Relaxed point defects in Co2MnAl (Fm-3m)

Each is one defect in a periodic cell, named by the atoms that it adds and removes. Nearby atoms may have rearranged, and its site needn't be the most stable one. Unless it was free, the lattice is the bulk crystal's, which may come from another functional.

One interstitial H atom (Al8Co16HMn8, net moment 33.7 μB), relaxed in r2SCAN with the lattice free:
33
Lattice="5.6823 0 -5.6789 -5.6823 -5.6777 0 -5.6823 5.6777 0" pbc="T T T"
Al -0.024 -2.839 -5.653
Mn 0.002 -0.017 -5.656
Al 2.832 -0.005 -5.673
Al 0.005 2.839 -5.653
Mn 2.832 2.827 -5.664
Mn -0.021 5.66 -5.656
Al -2.851 -0.039 -5.623
Mn -2.851 2.848 -5.645
Co -1.429 -4.267 -4.238
Co -4.278 -1.43 -4.24
Co -1.423 -1.43 -4.24
Co 1.414 -1.432 -4.246
Co -4.273 1.409 -4.249
Co -1.429 1.409 -4.249
Co 1.41 1.41 -4.238
Co -1.433 4.246 -4.246
Mn -2.851 5.626 -2.869
Al -2.851 -2.823 -2.844
Al -5.681 -0.017 -2.831
Mn -2.851 -0.007 -2.819
Al -0.02 -0.017 -2.831
Mn -5.679 2.837 -2.832
Al -2.851 2.82 -2.819
Mn -0.023 2.837 -2.832
H -8.533 1.129 -1.539
Co -4.357 -4.257 -1.4
Co -7.111 -1.425 -1.403
Co -4.273 -1.436 -1.405
Co -1.428 -1.436 -1.405
Co -7.026 1.421 -1.4
Co -4.276 1.41 -1.403
Co -1.425 1.41 -1.403
Co -4.272 4.253 -1.403
